Relaxed point defects in Y3Ir2Ga3O12 (Ia-3d)

Each is one defect in a periodic cell, named by the atoms that it adds and removes. Nearby atoms may have rearranged, and its site needn't be the most stable one. Unless it was free, the lattice is the bulk crystal's, which may come from another functional.

Ga in place of one O atom (Ga13Ir8O47Y12, charge -1), loosely relaxed in r2SCAN:
80
Lattice="6.2007 6.2007 -6.2007 6.2007 6.2007 6.2007 6.2007 -6.2007 -6.2007" pbc="T T T"
Ga 11.01 0.917 -10.828
O 13.514 2.291 -9.086
Ga 10.785 0.042 -8.795
O 9.419 1.263 -8.302
Ga 12.382 3.024 -7.796
O 8.5 3.435 -7.358
O 8.091 -0.405 -6.93
O 6.984 -4.198 -6.591
O 13.142 4.227 -6.606
O 11.639 1.873 -6.545
Y 15.543 4.68 -6.254
Ga 9.329 -1.566 -6.227
Ga 9.229 4.656 -6.196
Ir 12.322 6.117 -6.225
Y 9.203 1.572 -6.101
O 6.905 1.939 -5.826
O 10.486 -0.336 -5.49
O 14.179 6.415 -5.547
O 8.063 5.877 -5.423
O 8.599 -2.761 -5.029
O 14.797 2.838 -5.02
O 9.997 3.462 -4.999
Y 6.33 -2.789 -4.729
Y 12.41 3.135 -4.7
Ga 6.146 3.155 -4.644
O 6.567 -0.624 -4.297
O 12.799 0.85 -4.296
O 12.014 5.422 -4.288
O 9.603 7.348 -3.867
O 8.989 1.18 -3.796
O 15.87 5.013 -3.621
O 13.633 8.563 -3.451
O 5.025 2.369 -3.402
O 7.363 3.839 -3.427
Y 10.928 -0.064 -3.181
Y 7.673 6.18 -3.157
Y 13.966 6.214 -3.159
Ir 3.138 -3.05 -3.054
Y 4.639 0.027 -3.088
Ir 3.102 3.095 -3.077
Ir 9.288 3.098 -3.075
Ga 10.818 6.18 -3.103
Ir 9.265 9.246 -3.12
Ga 7.785 0.015 -3.043
O 11.206 2.387 -2.828
O 13.597 3.858 -2.824
O 5.047 -2.275 -2.725
O 8.947 -1.246 -2.399
O 2.748 1.16 -2.379
O 9.557 5.033 -2.372
O 6.529 0.711 -1.896
O 12.059 6.935 -1.95
O 5.92 5.305 -1.756
Ga 12.402 3.114 -1.631
Y 12.41 9.302 -1.58
Y 6.257 3.028 -1.514
O 3.87 3.4 -1.175
O 10.033 8.952 -1.21
O 8.602 2.708 -1.116
O 10.545 0.256 -1.047
O 4.173 -0.344 -0.78
O 8.107 6.564 -0.728
O 11.661 4.361 -0.483
Ir 12.407 0.078 -0.084
Y 3.075 1.533 -0.026
Y 9.324 4.652 -0.014
Ir 12.396 6.238 -0.032
Ga 9.289 7.78 0.011
Ga 9.347 1.433 0.052
Ir 6.234 6.184 0.059
O 5.452 1.857 0.35
O 11.675 10.523 0.282
O 6.976 4.267 0.391
O 10.5 6.588 0.731
O 10.273 3.056 1.286
Ga 6.206 3.052 1.555
O 9.045 5.025 2.309
O 4.956 3.754 2.728
Ga 7.785 6.172 3.026
O 6.604 5.267 4.046

Ga in place of one O atom (Ga13Ir8O47Y12, charge -3), loosely relaxed in r2SCAN:
80
Lattice="6.2007 6.2007 -6.2007 6.2007 6.2007 6.2007 6.2007 -6.2007 -6.2007" pbc="T T T"
Ir 12.366 0.034 -12.335
Ga 10.991 0.535 -10.493
O 13.48 2.319 -9.156
O 9.378 1.387 -8.403
Ga 10.702 -0.293 -8.323
Ga 12.358 3.02 -7.835
O 8.485 3.469 -7.354
O 8.007 -0.35 -6.922
O 13.128 4.23 -6.642
O 6.92 -4.234 -6.505
Ga 9.505 -1.465 -6.492
O 11.667 1.88 -6.55
Y 15.501 4.723 -6.253
Y 9.243 1.524 -6.182
Ga 9.239 4.654 -6.185
Ir 12.346 6.131 -6.22
O 6.918 1.917 -5.875
O 14.204 6.493 -5.538
O 8.075 5.854 -5.401
O 10.562 -0.344 -5.321
O 8.633 -2.633 -5.169
O 14.743 2.849 -5.046
O 10.005 3.436 -5.008
Y 6.273 -2.817 -4.763
Ga 6.175 3.109 -4.674
Y 12.401 3.152 -4.703
O 6.505 -0.631 -4.317
O 12.755 0.878 -4.311
O 12.032 5.436 -4.282
O 15.836 4.972 -3.912
O 9.592 7.374 -3.871
O 8.962 1.197 -3.818
O 7.405 3.765 -3.488
O 5.055 2.329 -3.444
O 13.607 8.601 -3.44
Ir 9.241 -3.103 -3.201
Y 7.623 6.169 -3.17
Ir 3.087 -2.98 -3.079
Y 4.597 0.049 -3.09
Ga 7.76 0.007 -3.111
Y 10.898 -0.019 -3.111
Ir 3.138 3.07 -3.13
Ir 9.311 3.085 -3.069
Ga 10.818 6.208 -3.119
Y 14.034 6.242 -3.149
O 11.238 2.385 -2.803
O 13.632 3.829 -2.817
O 5.022 -2.257 -2.748
O 8.946 -1.209 -2.433
O 9.569 5.042 -2.404
O 2.697 1.185 -2.342
O 12.049 6.967 -1.971
O 6.525 0.665 -1.917
O 6.274 5.138 -1.73
Ga 12.442 3.101 -1.608
Y 12.407 9.316 -1.583
Y 6.343 2.941 -1.502
O 9.977 8.991 -1.269
O 3.979 3.162 -1.228
O 8.664 2.684 -1.08
O 10.536 0.307 -0.919
O 4.18 -0.335 -0.761
O 8.099 6.629 -0.785
O 11.64 4.352 -0.512
Y 9.281 4.707 -0.067
Ir 12.352 6.245 -0.053
Y 3.058 1.564 0.027
Ga 9.268 7.827 -0.024
Ir 6.262 6.172 0.055
Ga 9.489 1.512 0.269
O 11.662 10.468 0.271
O 5.476 1.845 0.412
O 7.002 4.276 0.456
O 10.441 6.636 0.725
O 10.163 3.146 1.236
Ga 6.179 3.082 1.579
O 9.012 5.124 2.276
O 4.943 3.771 2.762
Ga 7.744 6.213 3.02
O 6.568 5.317 4.055

Ga in place of one O atom (Ga13Ir8O47Y12, charge -2, atomic moments summing to 0.7 μB), loosely relaxed in r2SCAN:
80
Lattice="6.2007 6.2007 -6.2007 6.2007 6.2007 6.2007 6.2007 -6.2007 -6.2007" pbc="T T T"
Ir 12.344 0.054 -12.328
Ga 11.086 0.502 -10.437
O 13.49 2.303 -9.135
O 9.363 1.36 -8.405
Ga 10.652 -0.299 -8.277
Ga 12.357 3.03 -7.834
O 8.498 3.481 -7.364
O 7.996 -0.356 -6.899
O 11.667 1.884 -6.553
O 13.131 4.243 -6.64
O 6.919 -4.234 -6.508
Ga 9.48 -1.468 -6.448
Y 15.489 4.692 -6.251
Y 9.236 1.537 -6.171
Ga 9.256 4.668 -6.198
Ir 12.388 6.161 -6.216
O 6.911 1.919 -5.881
O 14.28 6.538 -5.507
O 8.067 5.87 -5.439
O 10.562 -0.337 -5.313
O 8.627 -2.647 -5.149
O 14.739 2.842 -5.047
O 10.025 3.45 -5.026
Y 6.295 -2.848 -4.749
Ga 6.169 3.12 -4.687
Y 12.4 3.142 -4.699
O 6.512 -0.653 -4.305
O 12.765 0.864 -4.309
O 12.057 5.452 -4.291
O 15.84 4.994 -3.923
O 9.609 7.378 -3.881
O 8.963 1.203 -3.825
O 5.045 2.343 -3.454
O 7.404 3.79 -3.51
O 13.587 8.58 -3.439
Ir 9.248 -3.105 -3.189
Y 7.684 6.154 -3.159
Y 4.615 0.046 -3.091
Ga 7.767 0.009 -3.112
Y 10.903 -0.013 -3.114
Ir 9.31 3.103 -3.102
Ga 10.837 6.217 -3.128
Y 14.006 6.212 -3.107
O 5.012 -2.29 -2.783
O 11.229 2.388 -2.799
O 13.618 3.831 -2.802
O 8.957 -1.204 -2.423
O 2.718 1.176 -2.351
O 9.597 5.044 -2.405
O 12.044 6.961 -1.951
O 6.542 0.692 -1.92
O 6.251 5.18 -1.759
Ga 12.422 3.108 -1.595
Y 12.408 9.317 -1.586
Y 6.301 2.976 -1.524
O 9.982 8.982 -1.258
O 3.958 3.187 -1.227
O 8.622 2.738 -1.149
O 10.491 0.353 -0.881
O 8.112 6.601 -0.777
O 4.24 -0.33 -0.74
O 11.619 4.333 -0.454
Y 3.072 1.565 0.016
Y 9.287 4.707 -0.043
Ir 6.26 6.177 0.048
Ir 12.342 6.24 -0.031
Ga 9.268 7.815 -0.02
Ga 9.401 1.551 0.102
O 11.652 10.485 0.262
O 5.487 1.863 0.392
O 7 4.279 0.442
O 10.433 6.625 0.743
O 10.097 2.94 1.209
Ga 6.18 3.091 1.575
O 9.028 5.088 2.271
O 4.946 3.781 2.764
Ga 7.759 6.198 3.018
Ir 9.27 3.18 3.116
Ir 9.33 9.28 3.068
O 6.569 5.343 4.08

Ga in place of one Y atom (Ga13Ir8O48Y11, charge -2), loosely relaxed in r2SCAN:
80
Lattice="6.2007 6.2007 -6.2007 6.2007 6.2007 6.2007 6.2007 -6.2007 -6.2007" pbc="T T T"
O 11.867 0.836 -10.61
Ga 10.894 -0.001 -9.308
O 13.598 2.509 -8.981
O 9.635 1.183 -8.565
Ga 12.401 3.111 -7.745
O 8.554 3.399 -7.393
O 8.118 -0.347 -6.968
O 6.943 -4.289 -6.562
O 11.652 1.914 -6.534
O 13.141 4.284 -6.51
Ga 9.303 -1.569 -6.232
Ir 12.38 -0.011 -6.182
Y 9.304 1.535 -6.217
Ga 9.298 4.634 -6.222
Y 15.504 4.662 -6.196
O 6.94 1.911 -5.903
O 8.103 5.873 -5.634
O 10.458 -0.354 -5.45
O 14.32 6.543 -5.445
O 8.551 -2.75 -5.022
O 14.755 2.794 -5.022
O 10.047 3.424 -5.024
Ga 6.201 3.086 -4.668
Y 6.201 -3.145 -4.634
Y 12.393 3.108 -4.645
O 6.527 -0.74 -4.287
O 12.746 0.767 -4.277
O 12.061 5.455 -4.293
O 8.952 1.169 -3.876
O 9.835 7.503 -3.944
O 15.837 5.013 -3.848
O 4.987 2.355 -3.459
O 7.396 3.685 -3.432
O 13.579 8.538 -3.448
Y 4.649 -0.002 -3.106
Ga 7.744 -0.002 -3.107
Y 10.849 -0.003 -3.106
Ir 9.319 3.073 -3.097
Ir 15.49 3.101 -3.107
Ga 7.747 6.202 -3.092
Ga 10.804 6.199 -3.107
Y 13.948 6.199 -3.107
O 4.988 -2.361 -2.755
O 11.241 2.341 -2.757
O 13.579 3.86 -2.764
O 2.77 1.18 -2.37
O 8.95 -1.175 -2.338
O 9.827 4.898 -2.272
O 6.528 0.736 -1.926
O 12.062 6.94 -1.92
O 5.679 5.367 -1.811
Y 6.201 3.139 -1.579
Y 12.393 9.288 -1.568
Ga 12.395 3.125 -1.541
O 8.552 2.746 -1.191
O 3.804 3.375 -1.186
O 10.047 8.973 -1.19
O 4.311 -0.358 -0.751
O 10.455 0.349 -0.764
O 8.101 6.527 -0.595
O 11.697 4.277 -0.281
Ir 6.208 -0.002 -0.005
Ir 12.376 0.006 -0.032
Y 3.095 1.523 0.036
Ga 9.303 1.565 0.02
Y 9.294 4.673 -0.047
Ir 12.408 6.197 -0.008
Ga 9.298 7.762 0.006
O 5.499 1.919 0.266
O 6.943 4.284 0.349
O 11.653 10.483 0.321
O 10.509 6.552 0.737
O 10.003 2.825 1.172
Ga 6.193 3.071 1.529
O 8.97 5.017 2.357
O 5.04 3.857 2.744
Ir 3.121 3.122 3.084
Ir 9.29 3.096 3.093
Ga 7.754 6.198 3.095
O 6.547 5.428 4.266

Ga in place of one Y atom (Ga13Ir8O48Y11, charge -1, atomic moments summing to 0.9 μB), loosely relaxed in r2SCAN:
80
Lattice="6.2007 6.2007 -6.2007 6.2007 6.2007 6.2007 6.2007 -6.2007 -6.2007" pbc="T T T"
O 12.085 0.744 -10.52
Ga 10.91 -0.001 -9.307
O 13.605 2.398 -8.966
O 9.655 1.175 -8.571
Ga 12.413 3.096 -7.752
O 8.555 3.418 -7.397
O 8.111 -0.34 -6.958
O 6.948 -4.285 -6.551
O 11.66 1.911 -6.537
O 13.141 4.288 -6.526
Ga 9.301 -1.557 -6.214
Y 9.306 1.543 -6.214
Ga 9.286 4.643 -6.205
Y 15.506 4.654 -6.199
O 6.94 1.908 -5.887
O 10.478 -0.345 -5.459
O 8.095 5.859 -5.519
O 14.312 6.536 -5.454
O 8.548 -2.76 -5.024
O 14.754 2.776 -5.017
O 10.039 3.427 -5.021
Ga 6.213 3.102 -4.662
Y 12.391 3.105 -4.652
Y 6.213 -3.131 -4.642
O 6.531 -0.745 -4.294
O 12.733 0.753 -4.283
O 12.043 5.46 -4.284
O 8.962 1.175 -3.861
O 15.857 5.021 -3.842
O 9.615 7.411 -3.85
O 5.011 2.357 -3.45
O 7.403 3.793 -3.445
O 13.587 8.547 -3.444
Ir 9.297 -3.099 -3.108
Y 4.648 -0.002 -3.107
Ga 7.747 -0.002 -3.106
Y 10.848 -0.002 -3.106
Ir 9.297 3.094 -3.105
Ga 7.749 6.203 -3.094
Ga 10.79 6.199 -3.106
Y 13.949 6.198 -3.107
O 5.012 -2.362 -2.765
O 11.222 2.35 -2.764
O 13.587 3.85 -2.77
O 8.962 -1.18 -2.352
O 2.764 1.186 -2.366
O 9.613 4.987 -2.363
O 6.531 0.741 -1.919
O 5.891 5.457 -1.898
O 12.044 6.936 -1.929
Y 6.213 3.124 -1.571
Ga 12.399 3.106 -1.553
Y 12.393 9.293 -1.562
O 8.548 2.755 -1.189
O 3.847 3.428 -1.192
O 10.04 8.97 -1.192
O 10.476 0.341 -0.755
O 4.286 -0.346 -0.748
O 8.094 6.539 -0.706
O 11.654 4.283 -0.334
Ir 6.193 -0.001 0
Y 3.082 1.531 0.021
Ga 9.299 1.552 0.001
Y 9.283 4.663 -0.032
Ir 6.201 6.197 -0.002
Ir 12.394 6.198 -0.012
Ga 9.286 7.755 -0.01
O 5.454 1.913 0.321
O 6.948 4.281 0.337
O 11.661 10.486 0.323
O 10.485 6.542 0.734
O 10.047 2.77 1.178
Ga 6.197 3.09 1.54
O 8.964 5.01 2.352
O 5.02 3.846 2.751
Ir 9.304 3.092 3.093
Ga 7.748 6.199 3.095
Ir 9.304 9.305 3.094
O 6.533 5.442 4.271
Ir 6.2 6.201 6.19

Ir in place of one O atom (Ga12Ir9O47Y12, charge +1), loosely relaxed in r2SCAN:
80
Lattice="6.2007 6.2007 -6.2007 6.2007 6.2007 6.2007 6.2007 -6.2007 -6.2007" pbc="T T T"
Ir 12.365 0.052 -12.346
Ir 11.135 1.451 -10.854
Ir 9.334 3.048 -9.287
Ga 10.734 -0.077 -9.135
O 13.598 2.328 -9.005
O 9.478 1.146 -8.383
Ga 12.382 3.066 -7.787
O 8.594 3.434 -7.418
O 8.081 -0.402 -6.907
O 11.643 1.891 -6.561
O 13.124 4.25 -6.555
O 7.028 -4.25 -6.532
Ga 9.393 -1.531 -6.269
Y 15.48 4.605 -6.181
Ga 9.278 4.658 -6.21
Ir 12.376 6.162 -6.193
Y 9.261 1.551 -6.145
O 6.916 1.924 -5.875
O 10.516 -0.314 -5.484
O 8.048 5.869 -5.465
O 14.276 6.468 -5.475
O 8.758 -2.745 -5.033
O 14.723 2.739 -5.011
O 10.032 3.454 -5.035
Y 6.595 -2.703 -4.654
Ga 6.179 3.114 -4.651
Y 12.389 3.074 -4.661
O 6.567 -0.538 -4.26
O 12.765 0.721 -4.292
O 12.041 5.406 -4.287
O 9.637 7.371 -3.878
O 9.01 1.187 -3.819
O 15.771 4.944 -3.777
O 7.383 3.848 -3.454
O 5.006 2.36 -3.44
O 13.624 8.549 -3.41
Y 10.887 -0.062 -3.144
Y 4.639 0.018 -3.082
Ir 9.305 3.106 -3.126
Y 13.901 6.15 -3.078
Y 7.733 6.2 -3.131
Ga 10.83 6.179 -3.127
Ir 9.334 9.273 -3.095
Ga 7.792 0.073 -3.02
O 5.042 -2.297 -2.791
O 11.2 2.337 -2.76
O 13.565 3.808 -2.761
O 8.937 -1.221 -2.372
O 2.76 1.135 -2.359
O 9.587 5.024 -2.387
O 6.538 0.762 -1.866
O 5.88 5.442 -1.9
O 12.028 6.92 -1.925
Y 6.212 3.088 -1.556
Y 12.392 9.297 -1.559
Ga 12.382 3.074 -1.541
O 8.569 2.747 -1.241
O 3.882 3.423 -1.228
O 10.048 8.956 -1.171
O 10.466 0.226 -0.891
O 8.114 6.552 -0.784
O 4.259 -0.334 -0.734
O 11.621 4.273 -0.32
Ga 9.2 1.43 -0.146
Y 9.283 4.686 -0.06
Y 3.134 1.548 -0.033
Ir 6.223 6.204 -0.006
Ir 12.372 6.215 -0.008
Ga 9.283 7.747 0.003
O 5.488 1.9 0.341
O 6.968 4.283 0.329
O 11.676 10.534 0.333
O 10.466 6.542 0.75
O 9.711 2.819 1.16
Ga 6.251 3.079 1.544
O 8.996 4.947 2.386
O 5.036 3.806 2.751
Ga 7.762 6.146 3.095
Ir 9.271 9.251 3.103
O 6.562 5.412 4.278

Ir in place of one O atom (Ga12Ir9O47Y12, charge -1), loosely relaxed in r2SCAN:
80
Lattice="6.2007 6.2007 -6.2007 6.2007 6.2007 6.2007 6.2007 -6.2007 -6.2007" pbc="T T T"
Ir 11.429 1.247 -10.86
Ir 9.278 3.141 -9.237
Ga 10.724 0.008 -9.108
O 13.568 2.355 -8.984
O 9.419 1.211 -8.376
Ga 12.35 3.081 -7.791
O 8.518 3.449 -7.316
O 8.078 -0.412 -6.924
O 7 -4.292 -6.586
O 11.624 1.901 -6.561
O 13.129 4.261 -6.555
Ga 9.363 -1.552 -6.265
Ir 12.403 0.007 -6.197
Y 9.239 1.555 -6.153
Ga 9.319 4.644 -6.175
Y 15.52 4.65 -6.185
Ir 12.407 6.185 -6.184
O 6.92 1.895 -5.848
O 10.49 -0.329 -5.486
O 14.333 6.508 -5.471
O 8.124 5.836 -5.431
O 8.654 -2.741 -5.043
O 14.751 2.769 -5.019
O 10.054 3.429 -4.996
Y 6.457 -2.694 -4.658
Y 12.396 3.097 -4.673
Ga 6.176 3.101 -4.642
O 6.549 -0.509 -4.25
O 12.767 0.803 -4.31
O 12.026 5.429 -4.282
O 9.601 7.371 -3.861
O 9.01 1.186 -3.815
O 15.759 4.954 -3.736
O 5.009 2.362 -3.413
O 7.37 3.827 -3.426
O 13.594 8.552 -3.429
Y 10.893 -0.075 -3.153
Y 7.623 6.224 -3.173
Y 4.63 0.039 -3.071
Ir 9.303 3.094 -3.085
Ga 10.796 6.177 -3.114
Y 13.913 6.182 -3.111
Ir 9.282 9.275 -3.111
Ga 7.793 0.08 -3.009
O 5.012 -2.241 -2.754
O 11.201 2.344 -2.78
O 13.567 3.814 -2.785
O 8.921 -1.224 -2.38
O 9.559 5.024 -2.379
O 2.745 1.127 -2.341
O 6.537 0.769 -1.862
O 12.024 6.909 -1.93
O 5.822 5.397 -1.845
Ga 12.393 3.059 -1.569
Y 12.397 9.283 -1.571
Y 6.229 3.082 -1.53
O 8.617 2.706 -1.156
O 3.863 3.385 -1.2
O 10.016 8.959 -1.207
O 10.507 0.209 -0.948
O 8.09 6.549 -0.768
O 4.289 -0.329 -0.711
O 11.634 4.291 -0.396
Y 3.075 1.527 0.001
Ga 9.419 1.479 0.027
Y 9.29 4.659 -0.036
Ir 12.376 6.213 -0.016
Ga 9.268 7.758 -0.021
O 6.953 4.288 0.345
O 11.655 10.436 0.293
O 5.47 1.897 0.351
O 10.478 6.577 0.725
O 9.93 2.918 1.252
Ga 6.219 3.085 1.552
O 9.024 5.023 2.308
O 4.971 3.783 2.723
Ga 7.773 6.172 3.021
Ir 9.272 9.256 3.114
O 6.586 5.255 4.038
Ir 6.283 6.09 6.062

Ir in place of one O atom (Ga12Ir9O47Y12, charge -3), loosely relaxed in r2SCAN:
80
Lattice="6.2007 6.2007 -6.2007 6.2007 6.2007 6.2007 6.2007 -6.2007 -6.2007" pbc="T T T"
Ir 11.291 1.266 -11.015
Ir 9.273 -3.121 -9.256
Ga 10.832 0.105 -9.109
Ir 9.279 3.21 -9.136
O 13.577 2.335 -8.937
O 9.455 1.263 -8.332
Ga 12.374 3.071 -7.736
O 8.464 3.466 -7.186
O 8.088 -0.373 -6.925
O 7.139 -4.417 -6.721
O 11.659 1.891 -6.5
O 13.161 4.257 -6.52
Ga 9.315 -1.561 -6.263
Y 15.539 4.681 -6.162
Ir 12.459 6.195 -6.197
Y 9.256 1.583 -6.133
Ga 9.314 4.673 -6.119
O 6.932 1.896 -5.81
O 14.411 6.57 -5.595
O 10.483 -0.351 -5.517
O 8.123 5.87 -5.381
O 8.599 -2.756 -5.045
O 14.784 2.78 -4.999
O 10.124 3.466 -4.983
Y 6.364 -2.805 -4.62
Ga 6.185 3.101 -4.622
Y 12.446 3.124 -4.614
O 6.534 -0.563 -4.278
O 12.825 0.843 -4.298
O 12.102 5.471 -4.275
O 9.632 7.348 -3.851
O 9.013 1.176 -3.823
O 15.766 5 -3.676
O 5.013 2.38 -3.39
O 7.377 3.857 -3.428
O 13.623 8.559 -3.384
Y 10.947 -0.146 -3.243
Y 7.616 6.232 -3.16
Y 4.667 0.026 -3.061
Ga 7.785 0.049 -3.062
Ir 9.302 3.102 -3.108
Ga 10.834 6.166 -3.102
Y 13.98 6.232 -3.106
Ir 9.268 9.251 -3.119
O 11.185 2.302 -2.829
O 5.038 -2.223 -2.666
O 13.534 3.788 -2.702
O 8.859 -1.265 -2.425
O 2.828 1.136 -2.357
O 9.589 5.016 -2.376
O 6.558 0.762 -1.89
O 12.044 6.933 -1.932
O 5.84 5.349 -1.788
Ga 12.305 2.944 -1.489
Y 6.237 3.093 -1.514
Y 12.385 9.306 -1.545
O 8.537 2.752 -1.216
O 3.857 3.379 -1.169
O 10.001 8.948 -1.212
O 10.622 -0.111 -1.124
O 4.3 -0.328 -0.676
O 8.114 6.517 -0.724
O 11.657 4.308 -0.378
Ga 9.61 1.499 -0.264
Y 3.103 1.524 0.015
Y 9.34 4.605 0.026
Ir 6.226 6.189 0.037
Ir 12.384 6.217 -0.021
Ga 9.279 7.756 -0.003
O 11.638 10.407 0.331
O 5.521 1.9 0.351
O 6.99 4.282 0.383
O 10.494 6.582 0.736
O 9.96 2.965 1.443
Ga 6.269 3.069 1.577
O 9.073 5.062 2.319
O 4.951 3.729 2.687
Ga 7.822 6.205 3.035
O 6.658 5.127 3.864
Ir 6.3 6.034 5.993

Ir in place of one O atom (Ga12Ir9O47Y12, charge -2, atomic moments summing to 0.8 μB), loosely relaxed in r2SCAN:
80
Lattice="6.2007 6.2007 -6.2007 6.2007 6.2007 6.2007 6.2007 -6.2007 -6.2007" pbc="T T T"
Ir 11.36 1.246 -10.961
Ir 9.28 3.196 -9.173
Ga 10.788 0.078 -9.105
O 13.575 2.337 -8.969
O 9.439 1.251 -8.351
Ga 12.371 3.067 -7.762
O 8.483 3.459 -7.226
O 8.092 -0.394 -6.931
O 7.091 -4.373 -6.675
O 11.647 1.891 -6.528
O 13.153 4.25 -6.532
Ga 9.342 -1.559 -6.263
Y 15.532 4.648 -6.173
Ir 12.44 6.185 -6.189
Y 9.251 1.568 -6.141
Ga 9.323 4.659 -6.135
O 6.928 1.883 -5.829
O 10.492 -0.344 -5.503
O 14.376 6.531 -5.527
O 8.129 5.854 -5.398
O 8.616 -2.748 -5.046
O 14.779 2.764 -5.004
O 10.097 3.445 -4.979
Y 6.39 -2.747 -4.631
Ga 6.193 3.093 -4.631
Y 12.422 3.107 -4.644
O 6.54 -0.534 -4.264
O 12.791 0.825 -4.306
O 12.071 5.446 -4.278
O 9.629 7.352 -3.857
O 9.021 1.178 -3.812
O 15.78 4.986 -3.701
O 5.026 2.367 -3.396
O 7.39 3.83 -3.424
O 13.617 8.563 -3.408
Y 10.922 -0.122 -3.202
Y 7.636 6.217 -3.161
Y 4.654 0.033 -3.056
Ir 3.091 3.072 -3.072
Ir 9.32 3.092 -3.083
Ga 10.826 6.167 -3.103
Y 13.961 6.213 -3.116
Ir 9.277 9.256 -3.12
Ga 7.792 0.061 -3.038
O 11.207 2.321 -2.779
O 13.573 3.812 -2.757
O 5.032 -2.222 -2.69
O 8.882 -1.256 -2.41
O 2.798 1.138 -2.353
O 9.586 5.017 -2.368
O 6.56 0.766 -1.872
O 12.048 6.918 -1.933
O 5.844 5.369 -1.824
Y 12.402 9.293 -1.559
Ga 12.396 3.011 -1.542
Y 6.247 3.085 -1.52
O 8.618 2.711 -1.164
O 3.876 3.382 -1.181
O 10.014 8.947 -1.214
O 10.565 0.015 -1.047
O 4.298 -0.327 -0.686
O 8.11 6.528 -0.744
O 11.658 4.281 -0.397
Ga 9.528 1.457 -0.093
Y 3.096 1.526 0.011
Y 9.329 4.629 0.008
Ir 6.221 6.193 0.018
Ir 12.389 6.205 -0.021
Ga 9.285 7.751 -0.012
O 11.653 10.411 0.317
O 5.507 1.895 0.351
O 6.984 4.281 0.359
O 10.498 6.574 0.729
O 9.984 2.963 1.386
Ga 6.251 3.077 1.563
O 9.05 5.056 2.313
O 4.967 3.753 2.704
Ga 7.801 6.201 3.025
O 6.629 5.198 3.956
Ir 6.299 6.052 6.033
